Relaxed point defects in Ac5Cs5Ta6Nb4O35 (P4)

Each is one defect in a periodic cell, named by the atoms that it adds and removes. Nearby atoms may have rearranged, and its site needn't be the most stable one. Unless it was free, the lattice is the bulk crystal's, which may come from another functional.

Ac in place of one Cs atom (Ac11Cs9Nb8O70Ta12, charge +2), loosely relaxed in r2SCAN:
110
Lattice="-8.7653 -8.7653 0 8.7653 -8.7653 0 0 -8.7653 11.4848" pbc="T T T"
Ac 0.878 -6.13 0.047
O 1.74 -16.643 1.798
O -0.855 -15.778 1.792
O 2.613 -14.031 1.793
O 0.007 -13.164 1.79
O 2.636 -5.264 1.843
O 0.007 -4.374 1.843
O 6.158 -12.252 1.914
O -5.238 -11.412 1.915
O -1.765 -9.619 1.926
O 4.362 -8.786 1.917
O 1.738 -7.902 1.851
O -0.878 -7.016 1.853
O -3.477 -14.909 2.05
O -2.586 -12.279 1.996
O 3.503 -11.435 1.989
O 0.867 -10.537 2.042
O 7.028 -9.591 2.015
O -4.425 -8.759 1.995
O -7.889 -10.478 2.068
O -3.534 -6.133 2.052
Ta -0.006 -8.771 2.333
Ta 0.018 -17.477 2.364
Nb 3.453 -15.76 2.39
Nb -1.702 -14.045 2.387
Nb -7.007 -12.257 2.363
Nb 1.737 -12.31 2.383
Nb -3.501 -10.517 2.399
Nb 5.267 -10.516 2.399
Nb 3.506 -7.018 2.362
Nb -1.755 -5.256 2.363
O 0.106 -17.179 4.146
O -6.974 -12.335 4.142
O -0.027 -8.709 4.114
O 3.443 -7.041 4.142
O -1.689 -5.222 4.141
O 3.165 -15.67 4.171
O -1.413 -14.13 4.169
O 1.653 -12.595 4.164
O -3.508 -10.524 4.181
O 5.253 -10.527 4.181
Cs -0.81 -20.13 5.827
Cs 2.681 -18.493 5.805
Cs -2.716 -16.715 5.798
Cs -4.36 -13.209 5.848
Cs 4.473 -13.098 5.835
Cs -0.918 -11.297 5.798
Cs 2.557 -9.654 5.808
Cs -2.625 -7.838 5.804
Cs 0.875 -6.142 5.787
Ac 0.866 -14.924 6.14
O 1.786 -21.091 7.321
O -3.498 -19.276 7.294
O -5.334 -15.822 7.322
O 7.088 -13.996 7.321
O -3.499 -10.517 7.294
O -0.035 -8.694 7.325
O 0.16 -17.03 7.412
O 2.979 -15.616 7.413
O -1.239 -14.199 7.409
O 1.585 -12.788 7.408
Ta 1.764 -21.037 9.11
Ta -3.505 -19.284 9.083
Ta -5.262 -15.788 9.109
Ta 7.016 -14.018 9.109
Ta -3.502 -10.517 9.082
Ta -0.007 -8.763 9.11
Ta 0.017 -17.489 9.199
Ta 3.465 -15.762 9.196
Ta -1.712 -14.042 9.193
Ta 1.737 -12.312 9.19
O 0.883 -19.253 9.347
O -3.477 -14.909 9.325
O 5.228 -14.894 9.323
O 0.87 -10.545 9.336
O -1.746 -18.365 9.408
O 4.341 -17.525 9.393
O -2.587 -12.278 9.395
O 3.502 -11.436 9.388
O -2.606 -21.018 9.492
O 3.529 -20.18 9.497
O -4.404 -17.55 9.501
O -6.13 -14.03 9.547
O -1.768 -9.619 9.504
O 0.008 -21.908 9.551
O -7.021 -16.661 9.564
O 7.886 -15.773 9.562
O 1.75 -16.649 9.737
O -0.869 -15.778 9.733
O 2.623 -14.022 9.731
O 0 -13.152 9.727
Ac 0.881 -23.659 11.411
O -1.876 -22.801 11.412
O 1.745 -20.921 11.412
O -3.505 -19.287 11.419
O 5.266 -19.279 11.419
O -0.012 -17.686 11.435
O -5.142 -15.762 11.413
O 3.666 -15.788 11.403
O -1.913 -14.02 11.405
O 1.761 -12.106 11.407
Ac -4.332 -21.898 11.483
Ac -0.88 -20.164 11.452
Ac 2.651 -18.458 11.48
Ac -6.13 -18.413 11.454
Ac -2.682 -16.665 11.481
Ac 6.132 -16.653 11.455
Ac -4.38 -13.147 11.456
Ac -0.889 -11.349 11.479
O 0.009 -8.888 11.45

Ac in place of one Nb atom (Ac11Cs10Nb7O70Ta12, charge -2), loosely relaxed in r2SCAN:
110
Lattice="-8.7653 -8.7653 0 8.7653 -8.7653 0 0 -8.7653 11.4848" pbc="T T T"
Ac 0.916 -14.908 0.007
Ac -6.123 -9.607 0.007
Ac -2.666 -7.876 0.001
Ac -4.39 -4.414 0.008
O 1.602 -16.728 1.72
O 2.56 -13.873 1.726
O -4.308 -8.914 1.721
O -3.36 -6.064 1.722
O -0.918 -15.794 1.908
O -3.519 -14.882 1.894
O -0.034 -13.108 1.91
O -2.641 -12.296 1.884
O 6.179 -12.239 1.916
O -5.256 -11.435 1.899
O 3.501 -11.347 1.905
O -7.94 -10.542 1.915
O 0.883 -10.489 1.887
O -1.711 -9.677 1.918
O 6.993 -9.626 1.893
O 4.402 -8.754 1.895
O 1.755 -7.912 1.899
O -0.829 -7.018 1.908
O 2.605 -5.269 1.898
O 0.021 -4.392 1.886
Ta -0.018 -17.542 2.319
Ta 0.002 -8.764 2.325
Nb 3.501 -7.012 2.333
Nb -1.751 -14.033 2.353
Nb -7.01 -12.262 2.354
Nb 1.741 -12.254 2.353
Nb -3.487 -10.53 2.351
Nb 5.259 -10.522 2.359
Nb -1.737 -5.256 2.352
Ac 3.498 -15.78 2.887
O 0.06 -17.498 4.112
O -1.768 -14.015 4.142
O -7.016 -12.279 4.143
O 1.782 -12.327 4.147
O -3.54 -10.455 4.145
O 5.261 -10.506 4.148
O 0.019 -8.771 4.115
O 3.507 -7.008 4.127
O -1.82 -5.294 4.147
O 3.495 -15.747 4.99
Cs -0.872 -20.152 5.779
Cs -2.6 -16.624 5.788
Cs -4.42 -13.135 5.814
Cs -0.872 -11.376 5.778
Cs 2.659 -9.651 5.791
Cs 0.854 -6.187 5.786
Cs 2.602 -18.376 5.985
Cs 0.892 -14.886 5.997
Cs 4.401 -13.169 6.018
Cs -2.651 -7.907 5.991
O 1.717 -21.07 7.33
O -3.468 -19.242 7.334
O -5.265 -15.785 7.343
O -1.794 -14.003 7.332
O -3.534 -10.541 7.35
O 0.036 -8.796 7.339
O -0.03 -17.506 7.356
O 7.045 -14.063 7.353
O 1.777 -12.233 7.351
O 3.509 -15.806 7.505
Ta 1.74 -21.035 9.127
Ta -3.492 -19.286 9.13
Ta -0.013 -17.522 9.148
Ta -1.751 -14.015 9.128
Ta 7.026 -14.038 9.147
Ta 1.762 -12.257 9.145
Ta -3.516 -10.531 9.145
Ta -0.002 -8.778 9.133
Ta -5.26 -15.779 9.153
Ta 3.505 -15.78 9.265
O 0.001 -21.922 9.525
O -2.62 -21.054 9.459
O 3.493 -20.164 9.503
O 0.867 -19.269 9.467
O -1.75 -18.403 9.535
O -4.377 -17.544 9.518
O -7.026 -16.662 9.526
O -0.879 -15.768 9.513
O 7.891 -15.795 9.517
O -3.495 -14.898 9.516
O -6.14 -14.012 9.514
O 0.015 -13.142 9.455
O -2.636 -12.274 9.52
O 3.522 -11.395 9.507
O 0.881 -10.517 9.534
O -1.766 -9.652 9.467
O 4.383 -17.551 9.59
O 1.732 -16.657 9.589
O 5.276 -14.903 9.581
O 2.629 -14.006 9.572
O -5.259 -15.778 11.299
O -1.732 -22.786 11.427
O 1.705 -20.938 11.371
O -3.454 -19.386 11.373
O 5.267 -19.311 11.426
O -1.65 -13.976 11.372
O 1.745 -12.253 11.425
O -0.11 -8.819 11.399
Ac -4.372 -21.893 11.482
Ac -0.877 -20.167 11.461
Ac 2.623 -18.434 11.479
O -0.022 -17.536 11.454
Ac 6.149 -16.664 11.479
O 3.501 -15.777 11.48
Ac 0.856 -14.882 11.477
Ac -0.882 -11.404 11.462

Ac in place of one Nb atom (Ac11Cs10Nb7O70Ta12, charge -1, atomic moments summing to 1 μB), loosely relaxed in r2SCAN:
110
Lattice="-8.7653 -8.7653 0 8.7653 -8.7653 0 0 -8.7653 11.4848" pbc="T T T"
Ac 0.919 -14.909 0.01
Ac -6.118 -9.606 0.01
Ac -2.673 -7.871 0.013
Ac -4.394 -4.425 0.017
O 1.642 -16.709 1.767
O 2.576 -13.917 1.79
O -4.331 -8.87 1.782
O -3.405 -6.088 1.801
O -0.907 -15.791 1.894
O -3.523 -14.896 1.87
O -0.031 -13.117 1.903
O -2.643 -12.291 1.895
O 6.166 -12.244 1.908
O -5.257 -11.425 1.887
O 3.5 -11.357 1.889
O -7.928 -10.537 1.906
O 0.883 -10.493 1.895
O -1.717 -9.665 1.91
O 6.997 -9.623 1.907
O 4.388 -8.75 1.87
O 1.759 -7.9 1.877
O -0.838 -7.016 1.896
O 2.619 -5.273 1.875
O 0.016 -4.393 1.889
Ta -0.009 -17.536 2.313
Nb -1.758 -14.034 2.341
Nb -7.009 -12.269 2.339
Nb -3.495 -10.521 2.349
Nb 5.256 -10.515 2.344
Ta 0.007 -8.761 2.312
Nb 3.501 -7.013 2.335
Nb 1.745 -12.259 2.351
Nb -1.745 -5.261 2.355
Ac 3.486 -15.788 2.935
O 0.101 -17.479 4.105
O -1.773 -14.035 4.13
O 1.793 -12.353 4.144
O -7.001 -12.284 4.129
O 5.242 -10.502 4.134
O -3.555 -10.429 4.142
O 0.022 -8.755 4.102
O 3.508 -7.01 4.123
O -1.83 -5.297 4.149
O 3.522 -15.764 5.19
Cs -0.871 -20.149 5.761
Cs -2.631 -16.665 5.791
Cs -4.381 -13.165 5.818
Cs -0.871 -11.382 5.76
Cs 2.617 -9.623 5.791
Cs 0.888 -6.142 5.789
Cs 2.584 -18.512 6.027
Cs 0.762 -14.87 6.028
Cs -2.501 -7.932 6.019
Cs 4.424 -13.03 6.052
O 1.721 -21.077 7.342
O -3.472 -19.232 7.346
O -5.266 -15.787 7.344
O -1.798 -14.008 7.343
O 7.066 -14.035 7.346
O 1.745 -12.218 7.347
O -3.506 -10.565 7.342
O -0.053 -17.533 7.352
O 3.501 -15.784 7.38
O 0.051 -8.793 7.351
Ta 1.744 -21.042 9.139
Ta -3.496 -19.279 9.142
Ta -0.018 -17.529 9.144
Ta -5.261 -15.78 9.149
Ta -1.759 -14.019 9.139
Ta 7.03 -14.031 9.141
Ta 1.755 -12.254 9.141
Ta -3.509 -10.536 9.137
Ta 0.005 -8.775 9.145
Ta 3.504 -15.779 9.183
O 0.002 -21.918 9.54
O -2.627 -21.049 9.473
O 3.496 -20.16 9.509
O 0.871 -19.274 9.484
O -4.383 -17.54 9.529
O 4.378 -17.544 9.512
O -7.022 -16.659 9.541
O 1.739 -16.654 9.515
O -0.876 -15.77 9.519
O 7.89 -15.792 9.52
O -3.501 -14.902 9.519
O 5.269 -14.908 9.508
O -6.138 -14.017 9.521
O 2.632 -14.013 9.504
O 0.007 -13.148 9.478
O -2.634 -12.276 9.535
O 3.518 -11.398 9.508
O -1.762 -9.646 9.476
O -1.753 -18.405 9.551
O 0.878 -10.516 9.551
O -5.253 -15.77 11.328
O -1.761 -22.784 11.418
O 1.722 -20.971 11.392
O -3.474 -19.356 11.394
O 5.269 -19.28 11.417
O 0.006 -17.535 11.446
O 3.501 -15.776 11.377
O -1.692 -13.998 11.395
O 1.748 -12.281 11.417
O -0.084 -8.804 11.419
Ac -4.376 -21.9 11.463
Ac -0.879 -20.166 11.467
Ac 2.626 -18.424 11.459
Ac 6.142 -16.661 11.458
Ac 0.864 -14.889 11.46
Ac -0.883 -11.402 11.467

Ta in place of one O atom (Ac10Cs10Nb8O69Ta13, charge +3), loosely relaxed in r2SCAN:
110
Lattice="-8.7653 -8.7653 0 8.7653 -8.7653 0 0 -8.7653 11.4848" pbc="T T T"
Ta 8.759 -8.774 0.007
Ac -4.387 -4.391 -0.001
Ac 4.378 -4.39 -0.001
O 1.576 -16.752 1.607
O -0.79 -15.957 1.594
O -7.986 -10.351 1.587
O 7.18 -9.557 1.59
O -3.536 -14.899 1.911
O 2.629 -14.008 1.909
O 0.028 -13.125 1.88
O 6.121 -12.303 1.908
O -5.239 -11.41 1.898
O 0.882 -10.51 1.938
O -4.362 -8.805 1.899
O 4.347 -8.738 1.884
O 1.732 -7.884 1.926
O -0.893 -7.034 1.943
O -0.041 -4.414 1.901
O -2.599 -12.32 2.041
O -1.744 -9.658 1.952
O -3.556 -6.176 2.034
O 3.544 -11.366 2.06
O 2.584 -5.221 2.06
Nb -1.714 -14.086 2.265
Nb 5.31 -10.48 2.265
Nb -5.319 -7.061 2.272
Nb 1.703 -3.453 2.268
Nb 1.78 -12.243 2.434
Nb -3.477 -10.559 2.436
Ta -0.004 -8.771 2.373
Nb 3.466 -6.983 2.432
Nb -1.793 -5.301 2.435
Ta -0.006 -17.538 2.596
O 3.176 -15.956 4.024
O -1.568 -14.368 4.015
O -7.203 -11.917 4.014
O 5.61 -10.329 4.011
O 0.007 -8.766 4.144
O 1.752 -12.31 4.208
O -3.548 -10.55 4.21
O 3.529 -7.01 4.206
O -1.783 -5.241 4.209
O 0.006 -17.525 4.387
Cs -0.883 -11.427 5.674
Cs 2.65 -9.644 5.673
Cs -2.662 -7.897 5.674
Cs 0.869 -6.115 5.67
Cs -0.882 -20.189 5.913
Cs 2.649 -18.414 5.914
Cs -2.656 -16.663 5.916
Cs 0.871 -14.885 5.918
Cs -4.392 -13.16 5.857
Cs 4.374 -13.159 5.856
O -0.009 -8.76 7.093
O 1.744 -21.073 7.3
O -3.548 -19.306 7.3
O 0.004 -17.536 7.331
O 3.526 -15.791 7.301
O -1.772 -14.006 7.302
O -5.575 -15.94 7.46
O 7.18 -14.342 7.465
O 1.573 -11.929 7.474
O -3.176 -10.345 7.473
Ta -0.006 -8.771 8.879
Ta 1.778 -21.011 9.077
Ta -3.483 -19.321 9.078
Ta -0.005 -17.537 9.103
Ta 3.469 -15.752 9.078
Ta -1.789 -14.061 9.08
Ta -1.724 -22.835 9.22
Ta 5.295 -19.253 9.224
Ta -5.306 -15.817 9.217
Ta 1.711 -12.234 9.224
O -2.609 -21.09 9.392
O 3.548 -20.136 9.371
O -3.56 -14.934 9.396
O 2.593 -13.982 9.367
O 0.882 -19.285 9.508
O -1.755 -18.424 9.493
O 1.743 -16.649 9.517
O -0.893 -15.788 9.504
O 5.241 -14.907 9.53
O -6.14 -14.016 9.539
O -2.638 -12.291 9.542
O 0.024 -21.902 9.563
O -4.376 -17.567 9.55
O 4.359 -17.507 9.565
O -0.037 -13.167 9.55
O 3.516 -11.404 9.553
O -7.173 -16.74 9.837
O 7.966 -15.94 9.845
O 0.788 -10.364 9.859
O -1.601 -9.564 9.855
O -1.793 -22.753 11.448
O 1.886 -20.938 11.429
O -3.402 -19.402 11.43
O -5.22 -15.762 11.449
O 3.399 -15.638 11.427
O -1.876 -14.136 11.431
O 1.769 -12.341 11.45
Ac 0.977 -23.368 11.478
Ac -0.903 -20.104 11.481
O 5.198 -19.323 11.451
Ac -5.835 -18.51 11.481
Ac 2.564 -18.434 11.481
O -0.018 -17.542 11.462
Ac -2.574 -16.641 11.481
Ac 5.825 -16.55 11.479
Ac 0.887 -14.965 11.483
Ac -0.986 -11.71 11.48

Ta in place of one O atom (Ac10Cs10Nb8O69Ta13, charge +5), loosely relaxed in r2SCAN:
110
Lattice="-8.7653 -8.7653 0 8.7653 -8.7653 0 0 -8.7653 11.4848" pbc="T T T"
O -3.462 -10.471 -0.001
O 5.162 -10.541 0.007
O -1.931 -14.081 0.1
O 1.876 -12.102 0.107
O -8.454 -8.77 0.17
O -5.421 -7.25 0.152
O -0.608 -15.691 1.737
O 2.443 -14.089 1.745
O 0.067 -13.281 1.696
O 6.204 -12.205 1.896
O -5.194 -11.497 1.88
O 7.069 -9.528 1.934
O 4.344 -8.797 1.928
O 1.701 -7.909 1.859
O -0.912 -6.991 1.891
O -3.6 -6.02 1.911
O 2.654 -5.297 1.897
O -2.541 -12.268 2.046
O -1.815 -9.579 1.996
O 0.02 -4.336 1.985
Ta 0.059 -17.578 2.133
O 0.794 -10.519 2.094
O -3.464 -15.021 2.178
Nb -1.823 -14.041 2.167
Nb 1.76 -12.183 2.181
O 3.551 -11.476 2.209
O -7.683 -10.413 2.167
O -4.579 -8.847 2.167
Nb -5.25 -7.062 2.163
Nb -6.958 -12.329 2.432
Nb -3.515 -10.547 2.445
Nb 5.292 -10.5 2.411
Ta -0.059 -8.712 2.385
Nb 3.435 -7.072 2.425
Nb -1.748 -5.227 2.375
Ta 0.902 -14.887 3.177
O 0.367 -16.733 3.826
O 2.674 -15.519 3.873
O -0.964 -14.324 3.868
O 1.481 -13.043 3.886
O -1.815 -5.256 4.147
O -6.916 -12.369 4.201
O -3.527 -10.602 4.216
O 5.406 -10.446 4.18
O -0.018 -8.655 4.156
O 3.366 -7.084 4.193
Cs 2.604 -18.362 5.712
Cs -2.576 -16.63 5.711
Cs 4.325 -13.153 5.71
Cs -0.861 -11.443 5.691
Cs -0.88 -20.201 5.819
Cs 2.635 -9.613 5.815
Cs -2.62 -7.905 5.785
Cs 0.853 -6.152 5.798
Cs -4.413 -13.115 5.867
Cs 0.821 -14.876 6.535
O 1.718 -21.061 7.339
O -3.513 -19.326 7.323
O 0.018 -17.597 7.34
O 3.528 -15.805 7.319
O -5.151 -15.745 7.305
O 7.056 -14.006 7.339
O 1.789 -12.192 7.323
O -0.11 -8.833 7.3
O -1.917 -14.069 7.38
O -3.399 -10.483 7.36
Ta 1.77 -21.028 9.102
Ta -3.496 -19.303 9.097
Ta 0.005 -17.563 9.121
Ta -5.24 -15.799 9.061
Ta 3.521 -15.775 9.1
Ta 7.012 -14.025 9.102
Ta 1.743 -12.261 9.102
Ta -3.486 -10.511 9.131
Ta -0.009 -8.788 9.056
Ta -1.796 -14.046 9.159
O -7.02 -16.646 9.399
O -0.012 -13.166 9.431
O 3.514 -20.156 9.468
O -1.754 -18.419 9.502
O -4.387 -17.538 9.514
O 4.399 -17.523 9.532
O 1.755 -16.654 9.549
O -0.88 -15.8 9.524
O 5.269 -14.89 9.482
O 2.61 -14.031 9.499
O 0.874 -10.502 9.529
O 0.008 -21.915 9.63
O -2.605 -21.047 9.567
O 0.881 -19.307 9.554
O 7.873 -15.806 9.581
O -6.097 -14.024 9.584
O -2.631 -12.27 9.57
O 3.523 -11.427 9.55
O -3.543 -14.929 9.69
O -1.721 -9.639 9.683
Ac 0.91 -23.697 11.263
Ac -6.05 -18.551 11.412
Ac 2.639 -18.335 11.431
Ac -2.558 -16.703 11.434
Ac 6.023 -16.67 11.439
O 3.603 -15.75 11.445
O -1.691 -13.983 11.447
Ac 4.311 -13.172 11.428
O 1.679 -12.268 11.439
Ac -0.857 -11.498 11.434
Ac 4.435 -21.819 11.468
Ac -0.922 -20.098 11.454
O -0.06 -17.601 11.477
Ac 0.868 -14.885 11.463

Ta in place of one O atom (Ac10Cs10Nb8O69Ta13, charge +7), loosely relaxed in r2SCAN:
110
Lattice="-8.7653 -8.7653 0 8.7653 -8.7653 0 0 -8.7653 11.4848" pbc="T T T"
O 5.156 -10.556 0.02
O -3.457 -10.446 0.016
O -1.869 -14.196 0.146
O 1.926 -12.246 0.163
O -8.477 -8.721 0.296
O -5.437 -7.173 0.29
O -0.11 -12.976 1.699
O -0.28 -15.598 1.851
O 2.059 -14.413 1.851
O 6.305 -12.172 1.907
O -5.254 -11.352 1.861
O 1.675 -7.802 1.858
O -0.999 -7.022 1.906
O 2.792 -5.249 1.906
O 0.113 -4.417 1.94
O -2.773 -12.389 2.049
O -1.728 -9.708 2
O 6.929 -9.441 2.026
O 4.196 -8.914 1.952
Nb -1.827 -14.026 2.145
O 1.004 -10.434 2.107
O -3.6 -5.908 2.054
Ta -0.09 -17.645 2.179
O -3.334 -15.22 2.188
Nb 1.681 -12.191 2.161
O 3.592 -11.783 2.236
O -7.846 -10.465 2.188
O -4.491 -8.748 2.211
Nb -5.117 -6.957 2.214
Nb -6.901 -12.318 2.432
Nb 5.177 -10.581 2.427
Nb -3.5 -10.521 2.434
Ta -0.041 -8.682 2.384
Nb 3.464 -7.077 2.421
Nb -1.641 -5.171 2.402
Ta 0.856 -14.894 3.382
O 0.44 -16.816 3.849
O 2.695 -15.599 3.9
O -0.963 -14.304 3.907
O 1.435 -13.068 3.915
O -0.008 -8.643 4.149
O -6.876 -12.358 4.194
O -3.503 -10.592 4.197
O 5.324 -10.5 4.186
O 3.386 -7.065 4.182
O -1.692 -5.207 4.167
Cs 2.648 -18.372 5.715
Cs -2.598 -16.655 5.688
Cs 4.338 -13.137 5.701
Cs -0.864 -11.436 5.688
Cs 2.615 -9.636 5.745
Cs -2.615 -7.888 5.744
Cs -0.862 -20.16 5.775
Cs -4.373 -13.135 5.814
Cs 0.872 -6.141 5.792
Cs 0.839 -14.882 6.619
O 1.734 -21.023 7.287
O -3.518 -19.313 7.313
O 0.036 -17.611 7.325
O -5.176 -15.78 7.266
O 3.549 -15.788 7.302
O 7.006 -13.98 7.286
O 1.779 -12.175 7.32
O -3.403 -10.483 7.331
O -0.077 -8.838 7.266
O -1.899 -14.079 7.361
Ta 1.775 -21.023 9.04
Ta -5.25 -15.796 9.016
Ta 6.994 -14.014 9.04
Ta -0.014 -8.78 9.015
Ta -3.503 -19.285 9.078
Ta 0.015 -17.565 9.099
Ta 3.526 -15.766 9.077
Ta -1.793 -14.05 9.134
Ta 1.743 -12.244 9.095
Ta -3.485 -10.507 9.093
O -0.018 -13.15 9.438
O 3.507 -20.151 9.467
O -1.76 -18.398 9.481
O -4.406 -17.526 9.538
O 4.403 -17.522 9.51
O 1.763 -16.654 9.525
O -7.027 -16.64 9.46
O -0.863 -15.795 9.507
O 7.861 -15.799 9.519
O 5.267 -14.872 9.49
O -6.107 -14.023 9.53
O 2.605 -14.024 9.484
O -2.636 -12.271 9.543
O 3.521 -11.406 9.546
O -0.007 -21.895 9.568
O -2.615 -21.042 9.58
O 0.885 -19.317 9.578
O 0.875 -10.479 9.554
O -3.551 -14.939 9.658
O -1.715 -9.642 9.663
Ac 0.852 -23.635 11.199
Ac -0.953 -20.055 11.41
Ac -6.047 -18.538 11.393
Ac 2.618 -18.322 11.406
Ac -2.518 -16.692 11.397
Ac 5.969 -16.689 11.405
O 3.605 -15.768 11.446
Ac 0.89 -14.884 11.436
O -1.727 -13.998 11.449
Ac 4.302 -13.149 11.403
Ac -4.29 -13.017 11.399
O 1.711 -12.251 11.431
Ac -0.849 -11.521 11.401
O -0.051 -17.593 11.478

Ta in place of one O atom (Ac10Cs10Nb8O69Ta13, charge +4, atomic moments summing to 0.8 μB), relaxed in r2SCAN:
110
Lattice="-8.7653 -8.7653 0 8.7653 -8.7653 0 0 -8.7653 11.4848" pbc="T T T"
O 1.571 -16.751 1.59
O -0.791 -15.961 1.583
O -7.985 -10.346 1.577
O 7.185 -9.558 1.577
O -3.532 -14.911 1.913
O 2.617 -14.011 1.91
O 0.022 -13.133 1.885
O 6.133 -12.299 1.91
O -5.244 -11.397 1.905
O 0.874 -10.515 1.945
O -4.372 -8.8 1.9
O 4.358 -8.742 1.888
O 1.739 -7.891 1.939
O -0.886 -7.027 1.949
O -0.036 -4.406 1.903
O -2.612 -12.318 2.049
O -1.75 -9.651 1.957
O -3.554 -6.165 2.047
O 3.541 -11.376 2.066
O 2.598 -5.223 2.064
Nb -1.724 -14.075 2.266
Nb 5.299 -10.491 2.266
Nb -5.31 -7.051 2.272
Nb 1.714 -3.465 2.269
Nb 1.772 -12.241 2.445
Nb -3.476 -10.55 2.447
Ta -0.004 -8.771 2.383
Nb 3.465 -6.992 2.444
Nb -1.785 -5.302 2.447
Ta -0.006 -17.537 2.592
O 3.165 -15.957 4.016
O -1.57 -14.372 4.008
O -7.201 -11.918 4.009
O 5.613 -10.332 4.005
O 1.747 -12.309 4.214
O -3.545 -10.539 4.216
O 0.004 -8.767 4.151
O 3.53 -7.015 4.214
O -1.775 -5.24 4.217
O 0.002 -17.531 4.377
Cs -0.883 -11.429 5.679
Cs 2.653 -9.646 5.678
Cs -2.664 -7.896 5.679
Cs 0.871 -6.111 5.676
Cs -0.882 -20.189 5.908
Cs 2.649 -18.414 5.909
Cs -2.657 -16.663 5.91
Cs 0.87 -14.885 5.912
Cs -4.391 -13.156 5.857
Cs 4.375 -13.157 5.859
O -0.008 -8.763 7.097
O 1.744 -21.069 7.29
O -3.543 -19.3 7.292
O 0.002 -17.537 7.324
O 3.525 -15.79 7.291
O -1.766 -14.007 7.292
O -5.584 -15.944 7.466
O 7.179 -14.351 7.47
O 1.572 -11.931 7.478
O -3.172 -10.347 7.477
Ta -0.006 -8.771 8.879
Ta 1.774 -21.01 9.064
Ta -3.481 -19.315 9.066
Ta -0.005 -17.536 9.092
Ta 3.468 -15.757 9.065
Ta -1.785 -14.062 9.066
Ta -1.73 -22.829 9.219
Ta 5.289 -19.26 9.223
Ta -5.299 -15.811 9.217
Ta 1.718 -12.241 9.223
O -2.613 -21.086 9.391
O 3.545 -20.141 9.375
O -3.556 -14.929 9.392
O 2.599 -13.985 9.373
O 0.879 -19.286 9.507
O -1.756 -18.421 9.496
O -4.376 -17.563 9.549
O 1.745 -16.652 9.512
O -0.891 -15.787 9.503
O 5.24 -14.91 9.53
O -6.144 -14.015 9.536
O -2.633 -12.292 9.54
O 3.516 -11.399 9.546
O 0.021 -21.903 9.557
O 4.362 -17.509 9.56
O -0.034 -13.167 9.551
O -7.181 -16.743 9.856
O 7.968 -15.947 9.863
O 0.786 -10.358 9.873
O -1.594 -9.562 9.871
O 1.875 -20.946 11.432
O -3.412 -19.397 11.434
O 3.407 -15.652 11.432
O -1.87 -14.128 11.434
Ac 0.982 -23.341 11.473
O -1.796 -22.751 11.45
Ac -0.908 -20.096 11.473
O 5.198 -19.327 11.453
Ac -5.807 -18.516 11.475
Ac 2.556 -18.438 11.474
O -0.014 -17.539 11.468
Ac -2.567 -16.636 11.474
Ac 5.798 -16.546 11.473
O -5.219 -15.757 11.45
Ac 0.894 -14.974 11.475
Ac -4.388 -13.156 11.477
Ac 4.377 -13.153 11.477
O 1.774 -12.338 11.452
Ac -0.991 -11.736 11.475
Ta -0.007 -8.774 11.479

Ta in place of one Cs atom (Ac10Cs9Nb8O70Ta13, charge +4), loosely relaxed in r2SCAN:
110
Lattice="-8.7653 -8.7653 0 8.7653 -8.7653 0 0 -8.7653 11.4848" pbc="T T T"
Ac -0.768 -11.352 0.009
Ac -6.185 -9.537 0.008
Ac 6.18 -7.998 0.009
Ac 0.771 -6.189 0.008
Ac -4.379 -13.148 0.1
O -3.509 -14.914 1.8
O 2.642 -14.023 1.845
O -2.619 -12.276 1.809
O 6.121 -12.275 1.844
O -5.256 -11.385 1.804
O 3.508 -11.412 1.843
O 2.619 -5.258 1.795
O -0.893 -15.802 1.898
O -7.873 -10.496 1.917
O -1.731 -9.656 1.898
O 1.729 -7.873 1.917
O -3.51 -6.124 1.851
O 1.742 -16.623 1.953
O 0.012 -13.151 2.002
O 0.908 -10.513 1.964
O 7.02 -9.676 1.967
O -4.385 -8.755 1.985
O 4.38 -8.78 1.995
O -0.909 -7.024 1.957
O -0.011 -4.382 1.981
Ta -0.001 -17.531 2.373
Nb 3.517 -15.751 2.417
Nb -1.74 -14.04 2.374
Nb -7.024 -12.26 2.369
Nb 1.784 -12.287 2.424
Nb 5.246 -10.55 2.423
Nb -3.492 -10.506 2.37
Ta 0 -8.769 2.371
Nb 3.494 -7.026 2.372
Nb -1.78 -5.249 2.416
O 0 -17.522 4.147
O -1.815 -14.055 4.139
O -6.952 -12.262 4.135
O -3.484 -10.571 4.136
O -0.008 -8.772 4.146
O 3.491 -6.946 4.136
O 3.546 -15.645 4.197
O 1.907 -12.321 4.203
O 5.209 -10.667 4.203
O -1.881 -5.214 4.196
Cs -0.837 -20.131 5.79
Cs 2.654 -18.414 5.793
Cs -2.656 -16.655 5.8
Cs 0.841 -14.937 5.801
Cs -4.381 -13.153 5.803
Cs -0.881 -11.421 5.8
Cs 2.593 -9.606 5.796
Cs -2.599 -7.924 5.792
Cs 0.88 -6.116 5.788
Ta 4.38 -13.145 6.971
O 1.841 -20.988 7.28
O -0.01 -17.541 7.259
O -5.313 -15.705 7.284
O -1.834 -14.074 7.285
O -3.461 -10.61 7.282
O -0.004 -8.754 7.257
O 3.806 -14.886 7.549
O 6.119 -13.728 7.548
O 2.649 -12.575 7.547
O 4.96 -11.414 7.548
Ta 0.001 -17.532 9.036
Ta -0.002 -8.767 9.035
Ta 1.77 -21.017 9.059
Ta -5.283 -15.762 9.064
Ta -1.772 -14.048 9.065
Ta -3.487 -10.537 9.061
O -0.051 -21.891 9.215
O -4.401 -17.578 9.233
O 4.4 -17.483 9.219
O 0.05 -13.174 9.234
O -1.764 -18.464 9.32
O 1.763 -16.591 9.294
O 7.833 -15.765 9.318
O 0.933 -10.533 9.288
Ta -1.765 -22.773 9.352
Ta -3.523 -19.295 9.359
Ta 3.523 -15.767 9.353
Ta 1.762 -12.288 9.358
O 3.519 -20.153 9.528
O 0.905 -19.258 9.483
O -7.039 -16.633 9.49
O -0.904 -15.806 9.483
O -3.523 -14.912 9.518
O -6.15 -14.013 9.52
O -2.617 -12.285 9.524
O -1.729 -9.666 9.475
O -2.623 -21.026 9.822
O 5.27 -14.911 9.831
O 2.626 -14.033 9.833
O 3.498 -11.389 9.82
O -1.53 -22.81 11.333
O -3.478 -19.069 11.334
O 3.467 -16.008 11.331
O 1.531 -12.222 11.33
O 1.638 -21.064 11.384
O 5.24 -19.172 11.382
O 0.013 -17.529 11.413
O -5.236 -15.88 11.386
O -1.653 -14.01 11.384
Ac -4.383 -13.153 11.42
O -0.004 -8.782 11.413
Ac 0.95 -23.662 11.467
Ac 2.632 -18.484 11.472
Ac -2.633 -16.58 11.467
Ac -0.957 -11.397 11.469
